Relaxed point defects in Hf3SiO8 (I-42m)

Each is one defect in a periodic cell, named by the atoms that it adds and removes. Nearby atoms may have rearranged, and its site needn't be the most stable one. Unless it was free, the lattice is the bulk crystal's, which may come from another functional.

One interstitial Ag atom (AgHf24O64Si8, charge +1), loosely relaxed in r2SCAN:
97
Lattice="-9.8687 0 0 0 -9.8687 0 -4.9343 -4.9343 10.4054" pbc="T T T"
Si -2.464 -7.59 0.005
Hf -9.67 -4.932 0
Hf -9.845 0 0.002
Hf -4.959 0.001 -0.001
O -1.346 -3.212 0.839
O -1.484 -8.511 0.935
O -6.394 -8.413 0.87
O -3.571 -6.659 0.86
O -8.39 -6.395 0.859
O -6.396 -3.46 0.854
O -8.403 -1.448 0.874
O -3.447 -1.366 0.93
O -4.036 -8.986 1.707
O -8.908 -8.895 1.657
O -5.912 -5.874 1.683
O -0.959 -5.813 1.736
O -3.978 -4.054 1.726
O -8.886 -3.99 1.685
O -5.897 -0.97 1.659
O -0.902 -0.889 1.714
Hf -7.41 -9.88 2.587
Hf -2.477 -9.881 2.624
Hf -9.906 -7.427 2.597
Hf -4.944 -7.435 2.571
Hf -9.885 -2.458 2.575
Hf -4.93 -2.462 2.597
Hf -7.408 -4.952 2.662
Hf -2.481 -4.948 2.833
O -8.344 -11.406 3.507
O -3.408 -11.433 3.539
O -11.432 -8.313 3.539
O -6.496 -8.337 3.498
O -8.401 -6.463 3.526
O -6.443 -3.416 3.519
O -3.466 -6.496 3.578
O -11.38 -3.381 3.567
O -10.892 -10.861 4.327
O -5.925 -10.902 4.294
O -3.951 -8.884 4.325
O -8.919 -8.843 4.293
O -5.991 -5.924 4.33
O -8.862 -3.945 4.328
O -10.941 -5.896 4.377
O -3.903 -3.985 4.372
Hf -12.342 -12.327 5.234
Si -9.895 -9.851 5.183
Si -4.946 -9.894 5.18
Hf -7.432 -7.391 5.168
Hf -2.507 -7.419 5.236
Si -4.962 -4.96 5.221
Si -9.883 -4.916 5.221
Hf -7.401 -2.486 5.17
O -8.835 -10.825 6.03
O -6.01 -8.918 6.022
O -3.923 -10.86 6.077
O -10.924 -8.885 6.073
O -3.985 -5.964 6.113
O -8.886 -5.925 6.076
O -5.962 -3.953 6.076
O -10.868 -3.914 6.107
O -6.442 -11.432 6.835
O -8.4 -8.31 6.826
O -11.372 -11.396 6.878
O -3.467 -8.346 6.878
O -11.43 -6.473 6.901
O -6.497 -6.497 6.866
O -8.347 -3.375 6.865
O -3.411 -3.402 6.899
Hf -7.408 -9.861 7.562
Hf -12.346 -9.863 7.734
Hf -9.862 -12.34 7.817
Hf -4.947 -12.349 7.834
Hf -9.876 -7.368 7.831
Hf -4.967 -7.378 7.812
Hf -12.343 -4.927 7.815
Hf -7.408 -4.927 7.777
O -5.837 -13.92 8.692
O -10.832 -13.835 8.743
O -13.821 -10.81 8.721
O -8.911 -10.742 8.673
O -5.897 -8.993 8.666
O -10.855 -8.926 8.716
O -13.842 -5.905 8.749
O -8.969 -5.819 8.695
O -8.384 -13.435 9.475
O -13.341 -13.348 9.533
O -11.326 -11.343 9.541
O -13.338 -8.394 9.545
O -11.33 -6.387 9.53
O -6.419 -6.3 9.469
O -6.278 -11.598 9.564
O -8.521 -8.146 9.554
Si -12.333 -12.36 10.403
Hf -10.064 -9.863 10.404
Ag -7.4 -9.871 10.401
Si -12.337 -7.371 10.403
Si -7.402 -7.218 10.401

One interstitial Ag atom (AgHf24O64Si8, charge +3), loosely relaxed in r2SCAN:
97
Lattice="-9.8687 0 0 0 -9.8687 0 -4.9343 -4.9343 10.4054" pbc="T T T"
Si -7.431 -7.454 0.011
Hf -0.064 -0.088 0.002
O -3.583 -6.565 0.81
O -1.676 -3.706 0.802
O -6.543 -3.606 0.809
O -3.679 -1.696 0.802
O -1.557 -8.532 0.876
O -6.375 -8.406 0.894
O -8.383 -6.398 0.894
O -8.508 -1.579 0.876
O -3.965 -9.172 1.624
O -0.904 -6.031 1.581
O -9.152 -3.987 1.624
O -1.007 -1.029 1.647
O -6.007 -0.926 1.58
O -8.946 -8.968 1.685
O -4.02 -4.041 1.742
O -5.929 -5.951 1.763
Hf -4.743 -7.608 2.47
Hf -7.585 -4.763 2.47
Hf -2.31 -9.79 2.642
Hf -7.349 -9.717 2.635
Hf -9.695 -7.373 2.637
Hf -2.177 -4.93 2.551
Hf -9.769 -2.333 2.643
Hf -4.907 -2.2 2.551
Ag -4.946 -4.968 3.177
O -3.242 -6.507 3.438
O -6.486 -3.261 3.437
O -3.311 -11.362 3.485
O -11.239 -8.293 3.55
O -6.339 -8.207 3.517
O -8.187 -6.357 3.517
O -11.344 -3.33 3.483
O -8.273 -11.258 3.55
O -5.815 -10.779 4.243
O -3.818 -8.829 4.241
O -10.76 -5.834 4.243
O -8.813 -3.835 4.241
O -10.783 -10.802 4.303
O -8.744 -8.762 4.296
O -3.871 -3.885 4.515
O -5.745 -5.765 4.76
Hf -12.245 -12.265 5.176
Hf -7.36 -12.247 5.205
Si -9.761 -9.778 5.154
Si -4.828 -9.799 5.171
Hf -12.228 -7.378 5.205
Hf -7.274 -7.292 5.229
Si -9.781 -4.845 5.171
Si -4.676 -4.694 5.761
O -8.783 -10.772 6.047
O -3.826 -10.82 6.023
O -10.756 -8.802 6.048
O -5.798 -8.756 6.023
O -8.736 -5.813 6.023
O -10.804 -3.845 6.024
O -3.749 -5.973 6.221
O -5.957 -3.772 6.223
O -6.403 -11.289 6.828
O -8.256 -8.274 6.846
O -11.268 -6.422 6.829
O -11.407 -11.425 6.873
O -3.326 -8.347 6.851
O -6.385 -6.403 6.938
O -3.59 -3.607 6.857
O -8.331 -3.342 6.851
Hf -9.921 -12.435 7.779
Hf -12.418 -9.938 7.777
Hf -7.507 -9.904 7.761
Hf -9.885 -7.525 7.763
Hf -4.935 -7.515 7.799
Hf -7.498 -4.949 7.793
Hf -5.077 -12.39 7.882
Hf -12.369 -5.095 7.88
O -10.86 -13.926 8.716
O -13.903 -10.883 8.716
O -8.985 -10.895 8.687
O -10.873 -9.009 8.686
O -5.944 -9.016 8.679
O -8.989 -5.966 8.68
O -5.932 -13.958 8.767
O -13.933 -5.955 8.768
O -8.45 -13.46 9.471
O -6.445 -11.464 9.49
O -11.359 -11.384 9.548
O -13.438 -8.473 9.471
O -8.509 -8.53 9.452
O -11.438 -6.471 9.488
O -13.369 -13.392 9.558
O -6.482 -6.514 9.57
Hf -9.943 -9.965 10.298
Hf -5.021 -9.936 10.317
Hf -9.912 -5.042 10.317
Si -7.451 -12.467 10.366
Si -12.444 -7.473 10.365
Si -7.509 -7.533 10.352

One interstitial Ag atom (AgHf24O64Si8, charge -1), loosely relaxed in r2SCAN:
97
Lattice="-9.8687 0 0 0 -9.8687 0 -4.9343 -4.9343 10.4054" pbc="T T T"
Hf -9.818 -9.859 -0.001
Si -2.423 -7.519 0
Si -7.375 -7.43 0.027
Hf -9.726 -4.89 0.015
Si -7.346 -2.427 0.003
Hf -5.107 -4.984 0.059
Ag -2.534 -4.675 0.29
O -0.839 -2.958 0.633
O -6.305 -8.402 0.852
O -1.371 -8.394 0.911
O -3.59 -6.711 0.878
O -8.432 -6.458 0.863
O -6.31 -3.4 0.866
O -3.437 -1.55 0.858
O -8.341 -1.444 0.896
O -8.833 -8.911 1.63
O -3.955 -9.066 1.697
O -5.975 -5.967 1.688
O -8.777 -4.021 1.694
O -5.866 -0.932 1.667
O -0.863 -10.672 1.777
O -0.877 -5.79 1.82
O -4.225 -4.181 1.95
Hf -9.888 -7.461 2.537
Hf -4.913 -7.511 2.513
Hf -9.851 -2.497 2.491
Hf -7.404 -9.918 2.607
Hf -4.973 -2.477 2.586
Hf -2.446 -9.922 2.706
Hf -7.382 -4.988 2.726
Hf -2.513 -4.971 2.871
O -8.386 -11.412 3.522
O -11.446 -8.279 3.534
O -6.489 -8.329 3.486
O -8.422 -6.492 3.537
O -11.415 -3.325 3.472
O -3.465 -11.444 3.557
O -3.532 -6.533 3.602
O -6.488 -3.379 3.566
O -8.936 -8.898 4.246
O -6.014 -10.844 4.314
O -3.943 -8.928 4.331
O -8.892 -3.964 4.341
O -11.01 -10.792 4.38
O -6.058 -5.859 4.367
O -11.033 -5.847 4.417
O -3.888 -3.991 4.455
Hf -7.459 -12.321 5.206
Hf -2.511 -12.311 5.241
Si -4.985 -9.882 5.192
Si -9.926 -9.835 5.197
Hf -7.442 -7.405 5.152
Hf -2.52 -7.402 5.245
Si -9.924 -4.913 5.23
Si -4.997 -4.935 5.25
O -8.972 -10.911 6.035
O -5.975 -8.841 6.028
O -8.972 -5.992 6.044
O -4.034 -10.919 6.076
O -10.911 -8.818 6.084
O -4.076 -6.006 6.117
O -10.878 -3.858 6.092
O -5.969 -3.902 6.111
O -8.433 -8.422 6.67
O -6.535 -11.351 6.878
O -11.457 -11.35 6.911
O -3.447 -8.36 6.875
O -6.573 -6.484 6.886
O -11.48 -6.431 6.925
O -8.364 -3.394 6.871
O -3.419 -3.398 6.931
Hf -9.806 -7.34 7.735
Hf -4.954 -7.327 7.737
Hf -9.875 -12.27 7.752
Hf -4.964 -12.246 7.784
Hf -7.412 -9.752 7.755
Hf -12.312 -9.788 7.857
Hf -12.313 -4.873 7.892
Hf -7.361 -4.87 7.851
O -5.767 -8.941 8.622
O -9.018 -5.725 8.617
O -10.777 -13.771 8.738
O -5.766 -13.828 8.701
O -13.82 -10.797 8.734
O -8.925 -10.769 8.703
O -10.745 -8.887 8.731
O -13.831 -5.914 8.76
O -8.273 -8.013 9.075
O -8.278 -13.464 9.508
O -6.334 -11.454 9.547
O -11.354 -11.31 9.548
O -13.209 -8.43 9.54
O -11.315 -6.33 9.542
O -6.448 -6.146 9.46
O -13.254 -13.4 9.551
Si -7.28 -7.314 10.304
Hf -9.832 -4.953 10.38

One interstitial Ag atom (AgHf24O64Si8, charge -3), loosely relaxed in r2SCAN:
97
Lattice="-9.8687 0 0 0 -9.8687 0 -4.9343 -4.9343 10.4054" pbc="T T T"
Si -2.461 -7.404 0.01
Hf -4.921 -9.887 0.051
Hf -4.929 -4.931 0.094
Si -7.397 -2.486 0.07
Ag -2.175 -4.179 0.314
O -4.083 -1.897 0.713
O -8.42 -6.63 0.848
O -1.424 -8.367 0.889
O -3.504 -6.49 0.927
O -8.555 -1.632 0.874
O -6.344 -8.366 0.973
O -6.372 -3.444 0.958
O -8.968 -9.111 1.684
O -5.899 -5.909 1.745
O -8.843 -4.134 1.695
O -1.098 -1.045 1.666
O -3.949 -9.049 1.755
O -0.924 -5.909 1.771
O -6.002 -0.897 1.753
O -4.076 -4.174 1.944
Hf -9.821 -7.477 2.489
Hf -4.947 -7.465 2.533
Hf -9.868 -2.565 2.464
Hf -4.955 -2.461 2.518
Hf -7.46 -9.896 2.734
Hf -7.35 -4.98 2.739
Hf -2.4 -9.868 2.776
Hf -2.436 -5.001 2.867
O -8.371 -11.524 3.5
O -3.393 -11.502 3.476
O -8.346 -6.572 3.525
O -6.405 -8.365 3.588
O -11.331 -8.301 3.577
O -3.457 -6.62 3.571
O -11.301 -3.39 3.598
O -6.412 -3.419 3.571
O -8.827 -9.005 4.296
O -6.006 -10.863 4.377
O -10.97 -10.787 4.394
O -3.83 -9.042 4.41
O -10.971 -5.87 4.423
O -6.007 -5.876 4.354
O -8.778 -4.074 4.359
O -3.713 -4.126 4.475
Hf -7.359 -7.458 5.223
Si -9.851 -4.967 5.237
Si -4.899 -5.002 5.241
Hf -7.354 -2.536 5.232
Si -4.926 -9.959 5.255
Si -9.834 -9.92 5.253
Hf -2.53 -7.476 5.271
Hf -12.308 -2.504 5.278
O -8.936 -11.092 6.015
O -4.008 -11.099 6.025
O -4.081 -6.191 6.035
O -8.92 -6.102 6.03
O -5.736 -3.828 6.035
O -10.8 -8.87 6.139
O -5.854 -8.864 6.092
O -10.733 -3.918 6.182
O -8.355 -8.576 6.685
O -6.482 -11.429 6.943
O -3.351 -8.477 6.948
O -11.517 -6.488 6.872
O -6.495 -6.436 6.869
O -13.148 -3.535 6.948
O -8.206 -3.549 6.859
O -11.376 -11.404 6.957
Hf -9.836 -7.389 7.569
Hf -4.895 -12.468 7.745
Hf -9.703 -12.387 7.762
Hf -4.918 -7.379 7.784
Hf -7.326 -9.855 7.886
Hf -12.159 -9.856 7.97
Hf -7.583 -5.104 8.02
Hf -12.095 -4.927 8.008
O -9.688 -5.325 8.35
O -13.762 -10.935 8.643
O -9.013 -10.725 8.632
O -8.165 -7.196 8.638
O -13.748 -5.87 8.642
O -5.923 -13.935 8.679
O -5.659 -9.055 8.662
O -10.624 -8.746 8.823
O -11.088 -13.331 9.022
O -8.506 -13.094 9.446
O -5.948 -6.655 9.536
O -13.411 -13.428 9.571
O -6.363 -11.347 9.581
O -13.165 -8.534 9.57
O -11.441 -11.044 9.683
O -11.462 -6.258 9.687
O -7.74 -5.292 10.095
Si -7.573 -6.965 10.171
Si -12.21 -12.447 10.26
Hf -4.981 -5.002 10.336
Hf -14.527 -10.037 10.38

One interstitial Ag atom (AgHf24O64Si8, charge -2, atomic moments summing to 0.7 μB), loosely relaxed in r2SCAN:
97
Lattice="-9.8687 0 0 0 -9.8687 0 -4.9343 -4.9343 10.4054" pbc="T T T"
Hf -4.916 -9.885 0.049
Si -2.478 -7.372 0.011
Hf -4.984 -4.919 0.118
Si -7.418 -2.464 0.071
Ag -2.181 -4.181 0.35
O -8.422 -6.578 0.825
O -4.032 -1.863 0.775
O -1.434 -8.331 0.882
O -3.511 -6.451 0.944
O -8.553 -1.588 0.896
O -6.376 -8.369 0.976
O -6.405 -3.439 0.961
O -1.135 -1.048 1.644
O -8.997 -9.072 1.685
O -5.935 -5.906 1.733
O -0.949 -5.852 1.742
O -8.914 -4.081 1.692
O -6.001 -0.889 1.745
O -3.957 -9.028 1.753
O -4.117 -4.163 1.958
Hf -4.971 -7.45 2.533
Hf -9.869 -7.441 2.483
Hf -9.855 -2.491 2.528
Hf -4.973 -2.432 2.553
Hf -7.47 -9.868 2.699
Hf -7.4 -4.962 2.713
Hf -2.431 -9.869 2.778
Hf -2.496 -5.019 2.875
O -8.343 -11.506 3.516
O -3.377 -11.514 3.499
O -8.359 -6.571 3.502
O -6.398 -8.381 3.584
O -11.331 -8.321 3.578
O -3.465 -6.641 3.583
O -11.315 -3.416 3.557
O -6.424 -3.444 3.57
O -8.808 -9.005 4.298
O -6.008 -5.901 4.342
O -5.953 -10.916 4.351
O -10.9 -10.838 4.358
O -3.813 -9.066 4.418
O -10.965 -5.893 4.404
O -8.787 -4.067 4.358
O -3.715 -4.147 4.481
Si -9.811 -9.93 5.246
Hf -7.365 -7.464 5.203
Si -9.853 -4.984 5.23
Si -4.905 -5.029 5.239
Hf -7.339 -2.559 5.232
Si -4.908 -9.994 5.251
Hf -2.52 -7.497 5.279
Hf -12.289 -2.53 5.275
O -8.893 -11.07 6.041
O -3.976 -11.115 6.039
O -4.083 -6.21 6.043
O -8.906 -6.102 6.026
O -5.744 -3.864 6.041
O -10.8 -8.905 6.135
O -5.873 -8.922 6.079
O -10.732 -3.939 6.18
O -8.343 -8.562 6.678
O -6.444 -11.454 6.914
O -11.356 -11.413 6.949
O -3.361 -8.484 6.945
O -11.492 -6.52 6.874
O -6.504 -6.47 6.886
O -13.131 -3.555 6.94
O -8.21 -3.535 6.883
Hf -9.799 -7.411 7.598
Hf -4.857 -12.492 7.741
Hf -9.69 -12.345 7.792
Hf -7.279 -9.88 7.794
Hf -4.9 -7.365 7.798
Hf -12.158 -9.858 7.941
Hf -7.572 -5.108 7.995
Hf -12.067 -4.951 7.987
O -9.648 -5.378 8.36
O -13.76 -10.922 8.639
O -5.69 -9.048 8.65
O -13.738 -5.848 8.644
O -5.931 -13.925 8.672
O -8.955 -10.665 8.652
O -8.16 -7.329 8.746
O -10.654 -8.756 8.829
O -11.077 -13.36 9.016
O -8.54 -13.061 9.472
O -13.431 -13.39 9.558
O -6.385 -11.319 9.566
O -13.2 -8.504 9.567
O -5.924 -6.643 9.55
O -11.412 -11.068 9.659
O -11.459 -6.256 9.689
O -7.734 -5.269 10.062
Si -7.52 -6.921 10.233
Si -12.217 -12.442 10.255
Hf -14.544 -10.028 10.344
Hf -4.983 -4.969 10.331

One interstitial Ag atom (AgHf24O64Si8, atomic moments summing to 0.9 μB), loosely relaxed in r2SCAN:
97
Lattice="-9.8687 0 0 0 -9.8687 0 -4.9343 -4.9343 10.4054" pbc="T T T"
Hf -9.692 -4.931 0
Hf -5.111 -4.933 0
Ag -2.466 -4.925 0.008
O -1.495 -8.506 0.931
O -6.397 -8.42 0.865
O -3.618 -6.706 0.859
O -8.393 -6.41 0.871
O -6.409 -3.455 0.87
O -1.305 -3.152 0.853
O -8.404 -1.444 0.867
O -3.435 -1.358 0.933
O -5.897 -0.971 1.65
O -4.05 -9.007 1.725
O -8.901 -8.895 1.65
O -5.916 -5.886 1.682
O -8.885 -3.981 1.684
O -0.884 -0.856 1.728
O -0.913 -5.828 1.762
O -4.021 -4.039 1.763
Hf -7.4 -9.87 2.571
Hf -2.47 -9.868 2.624
Hf -9.876 -7.42 2.607
Hf -4.927 -7.422 2.57
Hf -7.401 -4.935 2.641
Hf -9.879 -2.446 2.568
Hf -4.925 -2.448 2.609
Hf -2.468 -4.937 2.795
O -8.324 -11.397 3.498
O -3.389 -11.426 3.543
O -11.412 -8.312 3.542
O -6.48 -8.342 3.497
O -8.366 -6.459 3.529
O -6.437 -3.412 3.527
O -3.436 -6.493 3.566
O -11.368 -3.378 3.562
O -10.873 -10.859 4.332
O -5.903 -10.9 4.292
O -3.927 -8.882 4.331
O -8.9 -8.839 4.293
O -5.952 -5.934 4.323
O -8.851 -3.936 4.324
O -10.916 -5.898 4.381
O -3.887 -3.974 4.38
Hf -12.328 -12.327 5.229
Si -4.927 -9.892 5.182
Si -9.875 -9.848 5.183
Hf -12.347 -7.414 5.23
Hf -7.407 -7.392 5.17
Si -4.941 -4.957 5.217
Si -9.861 -4.915 5.216
Hf -7.39 -2.48 5.169
O -8.818 -10.828 6.019
O -5.984 -8.912 6.018
O -3.914 -10.867 6.076
O -10.888 -8.873 6.076
O -3.963 -5.964 6.107
O -8.86 -5.923 6.068
O -10.839 -3.907 6.105
O -5.943 -3.95 6.069
O -6.431 -11.426 6.832
O -8.37 -8.314 6.833
O -11.367 -11.394 6.872
O -3.434 -8.347 6.873
O -11.412 -6.465 6.901
O -6.476 -6.493 6.857
O -8.326 -3.375 6.857
O -3.389 -3.406 6.901
Hf -7.398 -9.871 7.601
Hf -9.858 -12.354 7.798
Hf -4.94 -12.354 7.83
Hf -12.336 -9.87 7.758
Hf -9.857 -7.382 7.831
Hf -4.941 -7.382 7.795
Hf -12.335 -4.935 7.823
Hf -7.399 -4.934 7.772
O -8.943 -10.76 8.642
O -5.86 -8.974 8.641
O -5.821 -13.937 8.674
O -10.834 -13.833 8.746
O -13.824 -10.816 8.717
O -10.849 -8.919 8.716
O -13.838 -5.902 8.747
O -8.982 -5.794 8.671
O -8.375 -13.442 9.465
O -13.343 -13.349 9.532
O -6.262 -11.632 9.535
O -11.34 -11.347 9.527
O -13.332 -8.385 9.529
O -8.55 -8.095 9.54
O -11.33 -6.383 9.531
O -6.43 -6.288 9.461
Hf -14.782 -14.799 10.402
Si -7.403 -12.513 10.401
Si -12.335 -12.357 10.402
Si -12.336 -7.376 10.403
Si -7.398 -7.218 10.4
Hf -9.889 -4.934 10.401

One interstitial Ag atom (AgHf24O64Si8, charge +2, atomic moments summing to 0.9 μB), loosely relaxed in r2SCAN:
97
Lattice="-9.8687 0 0 0 -9.8687 0 -4.9343 -4.9343 10.4054" pbc="T T T"
Hf -5.083 -4.919 0.004
Hf -9.794 -0.033 0.014
Hf -4.914 -0.018 0.009
Si -2.439 -7.649 0.065
Hf -9.559 -4.974 0.072
Si -2.405 -2.323 0.083
O -3.386 -6.482 0.815
O -6.37 -8.47 0.887
O -8.276 -6.388 0.868
O -6.393 -3.508 0.865
O -1.392 -3.351 0.938
O -8.317 -1.425 0.863
O -3.368 -1.324 0.939
O -1.452 -8.578 0.96
O -8.889 -8.899 1.663
O -3.948 -8.872 1.655
O -5.821 -5.914 1.685
O -0.881 -5.849 1.714
O -8.836 -3.985 1.706
O -3.957 -4.047 1.699
O -5.806 -0.985 1.676
O -0.859 -0.956 1.711
Hf -7.368 -9.916 2.545
Hf -2.427 -9.901 2.595
Hf -7.334 -4.983 2.626
Hf -9.869 -2.507 2.644
Hf -4.9 -2.512 2.647
Hf -9.881 -7.46 2.654
Hf -4.957 -7.472 2.662
Hf -2.431 -4.956 2.718
O -8.343 -11.378 3.502
O -3.417 -11.386 3.546
O -11.466 -8.309 3.537
O -6.551 -8.337 3.506
O -8.398 -6.411 3.531
O -3.455 -6.45 3.542
O -6.472 -3.418 3.52
O -11.422 -3.39 3.578
O -10.905 -10.851 4.311
O -5.941 -10.901 4.295
O -8.993 -8.758 4.305
O -4.027 -8.82 4.314
O -5.982 -5.931 4.32
O -8.937 -3.863 4.336
O -3.977 -3.909 4.348
O -10.936 -5.893 4.366
Hf -2.499 -12.308 5.223
Si -4.974 -9.875 5.172
Si -9.946 -9.808 5.162
Hf -2.535 -7.376 5.219
Hf -7.469 -7.337 5.171
Si -9.918 -4.881 5.218
Si -4.978 -4.929 5.207
Hf -7.424 -2.487 5.157
O -8.837 -10.763 5.976
O -6.07 -8.916 6.001
O -3.934 -10.81 6.075
O -10.993 -8.884 6.07
O -3.976 -5.91 6.092
O -8.876 -5.839 6.08
O -6.02 -3.972 6.071
O -10.925 -3.912 6.12
O -6.447 -11.45 6.838
O -8.461 -8.238 6.816
O -11.391 -11.381 6.875
O -3.515 -8.303 6.876
O -11.436 -6.458 6.892
O -6.504 -6.487 6.884
O -3.448 -3.373 6.88
O -8.383 -3.326 6.874
Hf -7.48 -9.848 7.375
Hf -12.362 -9.814 7.697
Hf -7.428 -4.882 7.736
Hf -9.913 -12.326 7.845
Hf -4.945 -12.336 7.847
Hf -12.352 -4.889 7.776
Hf -9.928 -7.33 7.862
Hf -4.994 -7.347 7.858
O -8.921 -10.711 8.617
O -5.928 -9.069 8.632
O -10.808 -13.887 8.742
O -5.839 -13.934 8.705
O -13.783 -10.817 8.737
O -10.852 -8.931 8.719
O -13.806 -5.894 8.738
O -8.89 -5.863 8.734
O -13.307 -13.35 9.528
O -8.382 -13.411 9.494
O -11.255 -6.442 9.534
O -6.299 -6.431 9.528
O -6.198 -11.681 9.643
O -11.23 -11.411 9.551
O -13.34 -8.388 9.551
O -8.469 -8.21 9.663
Ag -7.254 -9.945 10.039
Si -12.269 -12.397 10.402
Si -12.297 -7.394 10.401
